Relaxed structures from a DFT study of Si at the coincidence interface of Cu(111) with Ru(0001)

They can include metastable forms and reference structures, such as a clean host or a free molecule. Learned potentials proposed many of the starting structures, and made any amorphous part.

A periodic cell (Cu90Ru48Si), relaxed in r2SCAN with the first 25 atoms held:
139
Lattice="8.8487 2.1895 0 -6.3205 6.5684 0 0 0 23.3596" pbc="T T T"
Ru 1.865 1.82 19.224
Ru -0.64 2.51 19.224
Ru 6.286 2.876 19.211
Ru 3.736 3.631 19.201
Ru 1.248 4.398 19.211
Ru -1.245 5.075 19.206
Ru 5.706 5.415 19.201
Ru -3.764 5.81 19.211
Ru 3.176 6.228 19.201
Ru -6.305 6.564 19.224
Ru 0.625 6.946 19.206
Ru -1.931 7.631 19.206
Cu 0.414 1.442 21.442
Cu 3.009 1.428 21.478
Cu 5.542 1.465 21.459
Cu 1.751 3.516 21.503
Cu -0.872 3.696 21.478
Cu 6.797 3.752 21.503
Cu 0.398 5.747 21.459
Cu -4.779 5.815 21.503
Cu -2.171 5.871 21.459
Cu 1.633 7.959 21.478
Cu 4.341 3.645 21.597
Cu -3.459 3.742 21.597
Cu 2.886 5.696 21.597
Cu 1.69 0.732 0.178
Cu -2.112 2.918 0.224
Cu 0.401 2.891 0.179
Cu 2.97 2.897 0.225
Cu 5.53 2.89 0.237
Cu 8.024 2.885 0.179
Cu 1.652 5.05 0.237
Cu -3.387 5.139 0.236
Cu -0.869 5.097 0.193
Cu -2.085 7.299 0.193
Cu 0.429 7.25 0.192
Cu 2.939 7.263 0.224
Cu 4.216 5.089 0.283
Cu -0.834 2.153 2.266
Cu 1.688 2.173 2.266
Cu 4.232 2.173 2.28
Cu 6.772 2.151 2.272
Cu 0.411 4.345 2.272
Cu -2.105 4.36 2.277
Cu 2.953 4.353 2.3
Cu 5.496 4.35 2.3
Cu -5.876 6.548 2.266
Cu -0.832 6.544 2.262
Cu 1.699 6.536 2.278
Cu -3.356 6.57 2.273
Cu 4.228 6.554 2.3
Cu 0.446 1.431 4.345
Cu 2.967 1.444 4.341
Cu 5.501 1.431 4.329
Cu -0.829 3.612 4.334
Cu 1.695 3.624 4.343
Cu 6.771 3.607 4.344
Cu -4.603 5.823 4.346
Cu -2.087 5.814 4.331
Cu 0.442 5.81 4.326
Cu 1.723 8 4.337
Cu -3.347 3.62 4.354
Cu 4.234 3.627 4.353
Cu 2.975 5.816 4.353
Cu 1.726 0.708 6.43
Cu -2.074 2.861 6.404
Cu 0.443 2.888 6.413
Cu 2.965 2.907 6.405
Cu 5.502 2.885 6.401
Cu 8.055 2.879 6.422
Cu -3.327 5.074 6.412
Cu -0.809 5.07 6.376
Cu 1.717 5.089 6.398
Cu 4.247 5.086 6.426
Cu -2.082 7.272 6.386
Cu 0.464 7.274 6.374
Cu 3.009 7.28 6.413
Cu 4.201 2.166 8.442
Cu -2.026 4.287 8.435
Cu -0.794 6.536 8.393
Cu 1.749 6.574 8.432
Cu -0.797 2.126 8.501
Cu 1.715 2.185 8.494
Cu 6.764 2.165 8.45
Cu 5.496 4.332 8.482
Cu 0.477 4.362 8.457
Cu 2.985 4.385 8.488
Cu -5.822 6.533 8.531
Cu -3.313 6.506 8.479
Cu 4.286 6.546 8.512
Cu 5.39 1.411 10.431
Cu -1.941 5.691 10.446
Cu 0.548 5.917 10.444
Cu 2.923 1.267 10.546
Cu -0.662 3.612 10.542
Cu 1.642 8.118 10.537
Cu 0.452 1.431 10.594
Cu -3.265 3.585 10.57
Cu 4.178 3.586 10.566
Cu 6.701 3.637 10.555
Cu 1.78 3.658 10.56
Cu 3.026 5.915 10.584
Si -4.534 5.729 10.663
Ru 3.39 2.199 12.829
Ru 0.816 2.886 12.813
Ru 7.812 3.25 12.818
Ru -1.717 3.631 12.826
Ru 5.292 4.002 12.825
Ru 2.729 4.688 12.828
Ru 0.177 5.412 12.837
Ru -2.333 6.224 12.835
Ru 4.603 6.549 12.805
Ru -4.852 6.93 12.77
Ru 2.092 7.231 12.838
Ru -0.385 8.006 12.841
Ru 1.892 1.81 14.943
Ru -0.644 2.531 14.94
Ru 6.314 2.903 14.935
Ru 1.258 4.356 14.938
Ru -1.286 5.086 14.92
Ru -3.805 5.817 14.933
Ru 0.63 6.906 14.922
Ru -1.905 7.652 14.92
Ru 2.525 8.732 14.942
Ru 3.788 3.638 14.958
Ru 5.673 5.45 14.959
Ru 3.158 6.176 14.966
Ru 3.363 2.167 17.1
Ru 0.833 2.904 17.096
Ru 7.786 3.257 17.098
Ru -1.689 3.628 17.099
Ru 5.257 3.985 17.117
Ru 2.725 4.731 17.116
Ru 0.197 5.459 17.074
Ru -2.318 6.186 17.078
Ru 4.639 6.55 17.116
Ru -4.846 6.914 17.096
Ru 2.099 7.282 17.101
Ru -0.431 8.001 17.077

A periodic cell (Cu90Ru48Si), relaxed in r2SCAN with the first 25 atoms held:
139
Lattice="8.8487 2.1895 0 -6.3205 6.5684 0 0 0 23.3596" pbc="T T T"
Ru 1.865 1.82 19.224
Ru -0.64 2.51 19.224
Ru 6.286 2.876 19.211
Ru 3.736 3.631 19.201
Ru 1.248 4.398 19.211
Ru -1.245 5.075 19.206
Ru 5.706 5.415 19.201
Ru -3.764 5.81 19.211
Ru 3.176 6.228 19.201
Ru -6.305 6.564 19.224
Ru 0.625 6.946 19.206
Ru -1.931 7.631 19.206
Cu 0.414 1.442 21.442
Cu 3.009 1.428 21.478
Cu 5.542 1.465 21.459
Cu 1.751 3.516 21.503
Cu -0.872 3.696 21.478
Cu 6.797 3.752 21.503
Cu 0.398 5.747 21.459
Cu -4.779 5.815 21.503
Cu -2.171 5.871 21.459
Cu 1.633 7.959 21.478
Cu 4.341 3.645 21.597
Cu -3.459 3.742 21.597
Cu 2.886 5.696 21.597
Cu 1.69 0.754 0.177
Cu -2.112 2.939 0.223
Cu 0.402 2.914 0.18
Cu 2.97 2.919 0.227
Cu 5.531 2.912 0.237
Cu 8.025 2.906 0.179
Cu -0.869 5.119 0.193
Cu 1.652 5.072 0.24
Cu -3.387 5.159 0.233
Cu -2.085 7.319 0.192
Cu 0.429 7.273 0.194
Cu 2.938 7.284 0.224
Cu 4.215 5.11 0.282
Cu -0.835 2.196 2.266
Cu 1.687 2.215 2.266
Cu 4.233 2.212 2.279
Cu 6.772 2.194 2.274
Cu -2.105 4.401 2.277
Cu 0.41 4.389 2.275
Cu 2.953 4.394 2.302
Cu 5.496 4.39 2.3
Cu -5.877 6.59 2.265
Cu -3.358 6.609 2.27
Cu -0.831 6.587 2.262
Cu 1.698 6.577 2.28
Cu 4.226 6.595 2.297
Cu 0.441 1.495 4.344
Cu 2.964 1.504 4.335
Cu 5.505 1.493 4.332
Cu -3.35 3.68 4.348
Cu -0.831 3.674 4.338
Cu 1.695 3.688 4.343
Cu 6.77 3.671 4.35
Cu -4.608 5.882 4.343
Cu -2.086 5.876 4.325
Cu 0.441 5.873 4.333
Cu 1.721 8.063 4.339
Cu 4.236 3.68 4.353
Cu 2.973 5.877 4.355
Cu 1.713 0.791 6.42
Cu -2.082 2.951 6.407
Cu 0.443 2.978 6.413
Cu 2.962 2.983 6.4
Cu 5.513 2.958 6.416
Cu 8.049 2.966 6.432
Cu -3.33 5.154 6.393
Cu -0.812 5.155 6.383
Cu 1.715 5.172 6.406
Cu 4.245 5.153 6.413
Cu -2.081 7.353 6.375
Cu 0.469 7.357 6.389
Cu 3.002 7.362 6.418
Cu 4.198 2.265 8.429
Cu -2.051 4.409 8.444
Cu -3.329 6.614 8.44
Cu -0.804 6.643 8.397
Cu 6.792 2.245 8.499
Cu -0.804 2.271 8.49
Cu 1.699 2.278 8.487
Cu 5.502 4.415 8.486
Cu 0.472 4.489 8.477
Cu 2.977 4.469 8.482
Cu -5.843 6.635 8.54
Cu 4.293 6.61 8.472
Cu 1.767 6.671 8.46
Cu 5.364 1.58 10.441
Cu -1.963 5.852 10.428
Cu 2.902 1.421 10.504
Cu -0.674 3.774 10.549
Cu 0.542 6.142 10.496
Cu 0.444 1.533 10.594
Cu -3.257 3.686 10.569
Cu 4.156 3.711 10.567
Cu 1.739 3.775 10.563
Cu 6.723 3.754 10.56
Cu -4.543 5.828 10.554
Cu 3.029 5.962 10.577
Si 1.679 8.276 10.64
Ru 1.478 0.366 12.819
Ru 3.395 2.184 12.827
Ru 0.826 2.88 12.816
Ru 7.813 3.24 12.804
Ru -1.723 3.612 12.826
Ru 5.29 3.994 12.831
Ru 2.74 4.687 12.829
Ru 0.174 5.378 12.832
Ru -2.352 6.197 12.841
Ru 4.609 6.55 12.834
Ru 2.096 7.224 12.752
Ru -0.404 7.978 12.846
Ru 1.892 1.8 14.937
Ru -0.642 2.523 14.939
Ru 6.315 2.889 14.935
Ru 1.264 4.351 14.944
Ru -1.28 5.076 14.921
Ru -3.808 5.808 14.942
Ru 0.634 6.894 14.926
Ru -1.899 7.641 14.914
Ru 2.525 8.717 14.935
Ru 3.786 3.63 14.954
Ru 5.673 5.443 14.956
Ru 3.159 6.169 14.97
Ru 3.363 2.163 17.098
Ru 0.833 2.899 17.096
Ru 7.787 3.253 17.096
Ru -1.689 3.623 17.095
Ru 5.257 3.98 17.116
Ru 2.727 4.726 17.119
Ru 0.198 5.455 17.076
Ru -2.317 6.181 17.078
Ru 4.638 6.546 17.122
Ru -4.848 6.911 17.101
Ru 2.099 7.276 17.096
Ru -0.43 7.995 17.079

A periodic cell (Cu90Ru48Si), relaxed in r2SCAN with the first 25 atoms held:
139
Lattice="8.8487 2.1895 0 -6.3205 6.5684 0 0 0 23.3596" pbc="T T T"
Ru 1.865 1.82 19.224
Ru -0.64 2.51 19.224
Ru 6.286 2.876 19.211
Ru 3.736 3.631 19.201
Ru 1.248 4.398 19.211
Ru -1.245 5.075 19.206
Ru 5.706 5.415 19.201
Ru -3.764 5.81 19.211
Ru 3.176 6.228 19.201
Ru -6.305 6.564 19.224
Ru 0.625 6.946 19.206
Ru -1.931 7.631 19.206
Cu 0.414 1.442 21.442
Cu 3.009 1.428 21.478
Cu 5.542 1.465 21.459
Cu 1.751 3.516 21.503
Cu -0.872 3.696 21.478
Cu 6.797 3.752 21.503
Cu 0.398 5.747 21.459
Cu -4.779 5.815 21.503
Cu -2.171 5.871 21.459
Cu 1.633 7.959 21.478
Cu 4.341 3.645 21.597
Cu -3.459 3.742 21.597
Cu 2.886 5.696 21.597
Cu 1.694 0.734 0.178
Cu -2.108 2.921 0.224
Cu 0.405 2.894 0.179
Cu 2.974 2.9 0.224
Cu 5.536 2.893 0.234
Cu 8.03 2.888 0.178
Cu -3.382 5.14 0.236
Cu -0.865 5.101 0.194
Cu 1.656 5.052 0.237
Cu -2.081 7.301 0.192
Cu 0.433 7.253 0.195
Cu 2.942 7.265 0.224
Cu 4.22 5.092 0.282
Cu -0.827 2.16 2.264
Cu 1.697 2.178 2.263
Cu 4.243 2.178 2.277
Cu 6.782 2.158 2.271
Cu 0.418 4.35 2.274
Cu -2.096 4.364 2.279
Cu 2.961 4.357 2.299
Cu 5.504 4.354 2.298
Cu 1.706 6.538 2.28
Cu -5.868 6.552 2.265
Cu -3.348 6.573 2.271
Cu -0.824 6.551 2.263
Cu 4.235 6.558 2.3
Cu 0.456 1.441 4.336
Cu 5.517 1.442 4.328
Cu 2.98 1.451 4.332
Cu -0.819 3.618 4.341
Cu 1.707 3.632 4.341
Cu 6.781 3.619 4.345
Cu -4.592 5.827 4.344
Cu -2.074 5.82 4.33
Cu 0.449 5.816 4.331
Cu 1.733 8.005 4.334
Cu -3.336 3.625 4.352
Cu 4.245 3.632 4.352
Cu 2.986 5.821 4.354
Cu 1.741 0.72 6.41
Cu -2.062 2.876 6.422
Cu 0.464 2.897 6.411
Cu 2.98 2.912 6.402
Cu 5.521 2.901 6.406
Cu 8.069 2.89 6.408
Cu -3.312 5.079 6.407
Cu -0.802 5.075 6.39
Cu 1.727 5.099 6.399
Cu 4.263 5.088 6.424
Cu -2.059 7.283 6.375
Cu 0.48 7.283 6.379
Cu 3.023 7.286 6.409
Cu 4.23 2.179 8.431
Cu 6.79 2.18 8.447
Cu -3.289 6.535 8.445
Cu -0.771 6.544 8.398
Cu 1.784 6.589 8.442
Cu -0.766 2.136 8.489
Cu 1.736 2.177 8.496
Cu -2.042 4.304 8.478
Cu 0.484 4.37 8.46
Cu 2.982 4.379 8.475
Cu 5.511 4.354 8.514
Cu -5.804 6.548 8.498
Cu 4.305 6.532 8.498
Cu 5.437 1.427 10.421
Cu 2.971 1.309 10.526
Cu -0.646 3.632 10.539
Cu -1.92 5.712 10.457
Cu 0.581 5.94 10.453
Cu 1.684 8.145 10.53
Cu 0.489 1.436 10.592
Cu 4.198 3.594 10.56
Cu 1.792 3.657 10.56
Cu 6.723 3.683 10.562
Cu -4.512 5.749 10.552
Cu 3.045 5.89 10.582
Si -3.256 3.57 10.7
Ru 1.467 0.363 12.813
Ru 3.384 2.194 12.827
Ru 0.815 2.882 12.81
Ru 7.82 3.236 12.818
Ru -1.711 3.634 12.808
Ru 5.287 3.989 12.826
Ru 2.721 4.686 12.831
Ru 0.176 5.412 12.837
Ru -2.353 6.231 12.841
Ru 4.599 6.556 12.79
Ru 2.1 7.235 12.829
Ru -0.39 8.001 12.841
Ru 1.889 1.807 14.94
Ru -0.647 2.529 14.938
Ru 6.316 2.9 14.935
Ru 1.256 4.354 14.937
Ru -1.286 5.085 14.924
Ru -3.803 5.816 14.948
Ru 0.63 6.904 14.922
Ru -1.903 7.65 14.919
Ru 2.525 8.728 14.944
Ru 3.785 3.638 14.955
Ru 5.672 5.452 14.952
Ru 3.155 6.175 14.964
Ru 3.362 2.168 17.097
Ru 0.832 2.903 17.095
Ru 7.786 3.257 17.099
Ru -1.69 3.627 17.096
Ru 5.257 3.985 17.116
Ru 2.726 4.73 17.118
Ru 0.197 5.459 17.076
Ru -2.316 6.185 17.08
Ru 4.637 6.548 17.115
Ru -4.846 6.915 17.1
Ru 2.098 7.28 17.1
Ru -0.43 8.001 17.078

A periodic cell (Cu90Ru48Si), relaxed in r2SCAN with the first 25 atoms held:
139
Lattice="8.8487 2.1895 0 -6.3205 6.5684 0 0 0 23.3596" pbc="T T T"
Ru 1.865 1.82 19.224
Ru -0.64 2.51 19.224
Ru 6.286 2.876 19.211
Ru 3.736 3.631 19.201
Ru 1.248 4.398 19.211
Ru -1.245 5.075 19.206
Ru 5.706 5.415 19.201
Ru -3.764 5.81 19.211
Ru 3.176 6.228 19.201
Ru -6.305 6.564 19.224
Ru 0.625 6.946 19.206
Ru -1.931 7.631 19.206
Cu 0.414 1.442 21.442
Cu 3.009 1.428 21.478
Cu 5.542 1.465 21.459
Cu 1.751 3.516 21.503
Cu -0.872 3.696 21.478
Cu 6.797 3.752 21.503
Cu 0.398 5.747 21.459
Cu -4.779 5.815 21.503
Cu -2.171 5.871 21.459
Cu 1.633 7.959 21.478
Cu 4.341 3.645 21.597
Cu -3.459 3.742 21.597
Cu 2.886 5.696 21.597
Cu 1.696 0.71 0.181
Cu -2.106 2.897 0.225
Cu 0.408 2.869 0.179
Cu 2.975 2.874 0.224
Cu 5.536 2.869 0.233
Cu 8.031 2.864 0.179
Cu 1.659 5.027 0.234
Cu -3.379 5.117 0.24
Cu -0.863 5.076 0.194
Cu 0.435 7.23 0.192
Cu 2.946 7.241 0.224
Cu -2.079 7.276 0.193
Cu 4.221 5.068 0.283
Cu -0.822 2.113 2.264
Cu 1.702 2.13 2.269
Cu 4.245 2.13 2.278
Cu 6.782 2.112 2.271
Cu -2.092 4.318 2.281
Cu 0.423 4.303 2.271
Cu 2.964 4.31 2.298
Cu 5.507 4.309 2.299
Cu -5.864 6.505 2.267
Cu -3.343 6.528 2.277
Cu -0.819 6.504 2.262
Cu 1.71 6.492 2.276
Cu 4.24 6.513 2.301
Cu 0.464 1.367 4.341
Cu 2.989 1.382 4.345
Cu 5.52 1.371 4.329
Cu -0.809 3.549 4.338
Cu 1.713 3.562 4.343
Cu 4.249 3.563 4.35
Cu 6.787 3.554 4.346
Cu 0.457 5.746 4.328
Cu -4.583 5.761 4.347
Cu -2.065 5.754 4.334
Cu 2.991 5.754 4.348
Cu 1.734 7.937 4.333
Cu -3.329 3.561 4.356
Cu 1.756 0.625 6.426
Cu -2.052 2.797 6.423
Cu 0.471 2.793 6.41
Cu 2.988 2.824 6.413
Cu 5.524 2.809 6.395
Cu 8.069 2.799 6.411
Cu -3.298 4.997 6.415
Cu -0.787 4.982 6.389
Cu 1.74 5.007 6.395
Cu 4.268 5.003 6.415
Cu -2.051 7.191 6.396
Cu 0.478 7.187 6.382
Cu 3.028 7.201 6.397
Cu 4.242 2.076 8.446
Cu 6.779 2.059 8.442
Cu 0.526 4.228 8.439
Cu -0.771 6.41 8.421
Cu 1.787 6.479 8.423
Cu -0.781 2.028 8.497
Cu 1.752 2.055 8.511
Cu -2.02 4.216 8.497
Cu 5.524 4.24 8.477
Cu 3.016 4.28 8.488
Cu -5.805 6.448 8.493
Cu -3.274 6.412 8.495
Cu 4.298 6.439 8.477
Cu 0.611 5.755 10.422
Cu -0.893 7.792 10.441
Cu -0.635 3.493 10.544
Cu 6.712 3.498 10.548
Si -1.886 5.514 10.543
Cu 1.679 8.002 10.501
Cu 2.982 1.2 10.562
Cu 0.485 1.326 10.592
Cu -3.255 3.469 10.586
Cu 1.835 3.528 10.563
Cu 4.235 3.465 10.567
Cu -4.537 5.669 10.576
Cu 3.065 5.791 10.565
Ru -2.361 6.245 12.735
Ru 1.462 0.371 12.823
Ru -1.028 1.072 12.814
Ru 5.941 1.473 12.847
Ru 3.373 2.212 12.829
Ru 0.814 2.891 12.814
Ru -1.723 3.65 12.821
Ru 5.287 4.017 12.829
Ru 2.721 4.696 12.829
Ru 0.182 5.445 12.839
Ru 4.6 6.546 12.836
Ru 2.111 7.246 12.832
Ru 4.418 1.093 14.923
Ru 1.889 1.815 14.941
Ru -0.65 2.543 14.936
Ru 6.314 2.913 14.942
Ru 1.25 4.366 14.927
Ru -1.29 5.102 14.921
Ru -3.803 5.825 14.945
Ru 0.624 6.918 14.917
Ru 2.523 8.742 14.938
Ru 3.786 3.645 14.956
Ru 5.674 5.463 14.969
Ru 3.16 6.184 14.957
Ru 3.362 2.173 17.096
Ru 0.831 2.909 17.095
Ru 7.786 3.263 17.099
Ru -1.688 3.635 17.1
Ru 5.256 3.99 17.118
Ru 2.724 4.735 17.112
Ru 0.197 5.466 17.075
Ru -2.317 6.191 17.072
Ru 4.637 6.555 17.121
Ru -4.847 6.918 17.099
Ru 2.097 7.285 17.098
Ru -0.431 8.005 17.082

A periodic cell (Cu90Ru48Si), relaxed in r2SCAN with the first 25 atoms held:
139
Lattice="8.8487 2.1895 0 -6.3205 6.5684 0 0 0 23.3596" pbc="T T T"
Ru 1.865 1.82 19.224
Ru -0.64 2.51 19.224
Ru 6.286 2.876 19.211
Ru 3.736 3.631 19.201
Ru 1.248 4.398 19.211
Ru -1.245 5.075 19.206
Ru 5.706 5.415 19.201
Ru -3.764 5.81 19.211
Ru 3.176 6.228 19.201
Ru -6.305 6.564 19.224
Ru 0.625 6.946 19.206
Ru -1.931 7.631 19.206
Cu 0.414 1.442 21.442
Cu 3.009 1.428 21.478
Cu 5.542 1.465 21.459
Cu 1.751 3.516 21.503
Cu -0.872 3.696 21.478
Cu 6.797 3.752 21.503
Cu 0.398 5.747 21.459
Cu -4.779 5.815 21.503
Cu -2.171 5.871 21.459
Cu 1.633 7.959 21.478
Cu 4.341 3.645 21.597
Cu -3.459 3.742 21.597
Cu 2.886 5.696 21.597
Cu 1.686 0.737 0.178
Cu -2.117 2.923 0.224
Cu 0.397 2.896 0.178
Cu 2.966 2.902 0.224
Cu 5.526 2.894 0.235
Cu 8.021 2.89 0.178
Cu -3.39 5.143 0.235
Cu -0.874 5.102 0.193
Cu 1.647 5.055 0.237
Cu -2.089 7.302 0.193
Cu 0.425 7.255 0.193
Cu 2.935 7.267 0.224
Cu 4.211 5.094 0.283
Cu -0.843 2.163 2.266
Cu 1.68 2.183 2.266
Cu 4.224 2.181 2.277
Cu 6.765 2.162 2.27
Cu -2.112 4.368 2.279
Cu 0.402 4.353 2.272
Cu 2.942 4.362 2.3
Cu 5.487 4.357 2.299
Cu 1.691 6.546 2.279
Cu -5.884 6.557 2.266
Cu -3.365 6.578 2.271
Cu -0.839 6.554 2.261
Cu 4.22 6.563 2.299
Cu 0.432 1.446 4.343
Cu 5.493 1.446 4.324
Cu 2.953 1.458 4.337
Cu -0.84 3.624 4.34
Cu 1.681 3.637 4.347
Cu 6.757 3.623 4.347
Cu -4.616 5.836 4.346
Cu -2.098 5.829 4.325
Cu 0.429 5.821 4.325
Cu 1.709 8.015 4.337
Cu -3.358 3.63 4.351
Cu 4.217 3.636 4.35
Cu 2.963 5.831 4.35
Cu 1.707 0.73 6.424
Cu -2.088 2.88 6.415
Cu 0.428 2.905 6.426
Cu 2.943 2.921 6.411
Cu 5.483 2.901 6.397
Cu 8.035 2.901 6.424
Cu -3.341 5.087 6.398
Cu -0.829 5.089 6.377
Cu 1.703 5.112 6.398
Cu 4.23 5.097 6.415
Cu -2.092 7.293 6.375
Cu 0.449 7.288 6.375
Cu 2.991 7.301 6.412
Cu 4.174 2.186 8.441
Cu 6.729 2.175 8.442
Cu -2.059 4.311 8.448
Cu 0.457 4.407 8.449
Cu -3.32 6.525 8.443
Cu -0.816 6.559 8.396
Cu 1.748 6.609 8.446
Cu -0.813 2.15 8.525
Cu 1.68 2.19 8.521
Cu 5.478 4.348 8.481
Cu 2.962 4.397 8.481
Cu 4.265 6.549 8.481
Cu -5.85 6.578 8.522
Cu 5.355 1.441 10.438
Cu -1.979 5.714 10.446
Cu 2.893 1.314 10.531
Cu -0.666 3.639 10.542
Cu 0.516 5.977 10.453
Cu 1.643 8.165 10.538
Cu -3.29 3.596 10.572
Cu 4.158 3.614 10.569
Cu 1.752 3.689 10.553
Cu 6.688 3.66 10.552
Cu -4.58 5.758 10.551
Cu 2.991 5.903 10.575
Si 0.442 1.451 10.723
Ru 3.406 2.195 12.826
Ru 0.82 2.891 12.8
Ru 7.806 3.239 12.805
Ru -1.73 3.637 12.826
Ru 5.291 4.001 12.828
Ru 2.735 4.691 12.827
Ru 0.182 5.41 12.837
Ru -2.346 6.215 12.838
Ru 4.608 6.556 12.828
Ru -4.843 6.926 12.802
Ru 2.108 7.222 12.824
Ru -0.383 7.999 12.838
Ru 1.895 1.807 14.934
Ru -0.644 2.531 14.936
Ru 6.316 2.899 14.941
Ru 1.263 4.355 14.944
Ru -1.279 5.083 14.92
Ru -3.801 5.814 14.946
Ru 0.634 6.904 14.92
Ru -1.9 7.649 14.918
Ru 2.526 8.728 14.937
Ru 3.788 3.635 14.957
Ru 5.675 5.449 14.959
Ru 3.161 6.176 14.961
Ru 3.363 2.166 17.099
Ru 0.834 2.902 17.095
Ru 7.787 3.258 17.097
Ru -1.688 3.627 17.098
Ru 5.257 3.984 17.117
Ru 2.728 4.73 17.117
Ru 0.199 5.459 17.075
Ru -2.314 6.185 17.078
Ru 4.638 6.548 17.119
Ru -4.846 6.914 17.097
Ru 2.099 7.281 17.099
Ru -0.43 7.999 17.078

A periodic cell (Cu90Ru48Si), relaxed in r2SCAN with the first 25 atoms held:
139
Lattice="8.8487 2.1895 0 -6.3205 6.5684 0 0 0 23.3596" pbc="T T T"
Ru 1.865 1.82 19.224
Ru -0.64 2.51 19.224
Ru 6.286 2.876 19.211
Ru 3.736 3.631 19.201
Ru 1.248 4.398 19.211
Ru -1.245 5.075 19.206
Ru 5.706 5.415 19.201
Ru -3.764 5.81 19.211
Ru 3.176 6.228 19.201
Ru -6.305 6.564 19.224
Ru 0.625 6.946 19.206
Ru -1.931 7.631 19.206
Cu 0.414 1.442 21.442
Cu 3.009 1.428 21.478
Cu 5.542 1.465 21.459
Cu 1.751 3.516 21.503
Cu -0.872 3.696 21.478
Cu 6.797 3.752 21.503
Cu 0.398 5.747 21.459
Cu -4.779 5.815 21.503
Cu -2.171 5.871 21.459
Cu 1.633 7.959 21.478
Cu 4.341 3.645 21.597
Cu -3.459 3.742 21.597
Cu 2.886 5.696 21.597
Cu 1.682 0.741 0.178
Cu -2.121 2.927 0.223
Cu 0.393 2.901 0.177
Cu 2.963 2.906 0.223
Cu 5.522 2.898 0.235
Cu 8.017 2.894 0.178
Cu -3.396 5.147 0.234
Cu -0.878 5.105 0.193
Cu 1.643 5.059 0.235
Cu -2.092 7.307 0.193
Cu 0.421 7.259 0.193
Cu 2.93 7.271 0.223
Cu 4.207 5.098 0.28
Cu -0.85 2.174 2.262
Cu 1.672 2.193 2.263
Cu 4.217 2.19 2.276
Cu 6.756 2.17 2.27
Cu -2.124 4.377 2.277
Cu 0.395 4.364 2.272
Cu 2.936 4.37 2.295
Cu 5.478 4.366 2.297
Cu -5.893 6.565 2.262
Cu -3.372 6.588 2.269
Cu -0.846 6.561 2.261
Cu 1.683 6.552 2.278
Cu 4.21 6.57 2.297
Cu 0.421 1.459 4.336
Cu 2.943 1.475 4.335
Cu 5.481 1.456 4.323
Cu -0.854 3.642 4.333
Cu 6.747 3.639 4.34
Cu 1.672 3.653 4.343
Cu -4.625 5.85 4.336
Cu -2.109 5.842 4.325
Cu 0.422 5.835 4.331
Cu 1.697 8.028 4.332
Cu -3.375 3.643 4.353
Cu 4.208 3.65 4.351
Cu 2.951 5.84 4.352
Cu 1.693 0.751 6.41
Cu -2.112 2.903 6.407
Cu 0.397 2.919 6.403
Cu 2.928 2.944 6.412
Cu 5.486 2.909 6.39
Cu 8.017 2.921 6.416
Cu -3.36 5.108 6.395
Cu -0.841 5.11 6.379
Cu 1.691 5.124 6.411
Cu 4.209 5.109 6.428
Cu -2.113 7.312 6.376
Cu 0.437 7.306 6.38
Cu 2.976 7.332 6.395
Cu 4.158 2.218 8.438
Cu -2.083 4.345 8.438
Cu -3.366 6.558 8.444
Cu -0.839 6.591 8.393
Cu 1.731 6.613 8.448
Cu -0.85 2.183 8.503
Cu 1.666 2.224 8.497
Cu 6.733 2.2 8.457
Cu 0.444 4.416 8.459
Si 2.942 4.417 8.498
Cu 5.453 4.367 8.487
Cu -5.872 6.593 8.499
Cu 4.241 6.558 8.483
Cu 5.342 1.489 10.438
Cu -2.023 5.762 10.425
Cu 2.882 1.331 10.537
Cu -0.701 3.684 10.538
Cu 0.46 6.016 10.465
Cu 1.632 8.163 10.539
Cu 0.423 1.479 10.596
Cu -3.284 3.626 10.585
Cu 1.73 3.719 10.55
Cu 4.135 3.653 10.566
Cu 6.681 3.68 10.561
Cu -4.612 5.773 10.553
Cu 2.965 5.911 10.576
Ru 3.4 2.188 12.826
Ru 0.826 2.88 12.81
Ru 7.819 3.243 12.81
Ru -1.716 3.623 12.832
Ru 5.292 3.998 12.825
Ru 2.74 4.688 12.833
Ru 0.187 5.399 12.837
Ru -2.341 6.209 12.836
Ru 4.607 6.556 12.829
Ru -4.849 6.931 12.813
Ru 2.114 7.233 12.823
Ru -0.377 7.996 12.835
Ru 1.895 1.805 14.938
Ru -0.64 2.527 14.94
Ru 6.318 2.895 14.936
Ru 1.263 4.35 14.941
Ru -1.276 5.081 14.92
Ru -3.799 5.814 14.938
Ru 0.635 6.902 14.921
Ru -1.895 7.646 14.919
Ru 2.529 8.728 14.94
Ru 3.792 3.631 14.958
Ru 5.677 5.445 14.957
Ru 3.162 6.174 14.961
Ru 3.365 2.165 17.098
Ru 0.835 2.901 17.097
Ru 7.789 3.256 17.098
Ru -1.687 3.626 17.098
Ru 5.26 3.983 17.115
Ru 2.729 4.729 17.116
Ru 0.201 5.457 17.075
Ru -2.314 6.184 17.078
Ru 4.64 6.548 17.117
Ru -4.844 6.912 17.098
Ru 2.1 7.279 17.098
Ru -0.428 7.998 17.078
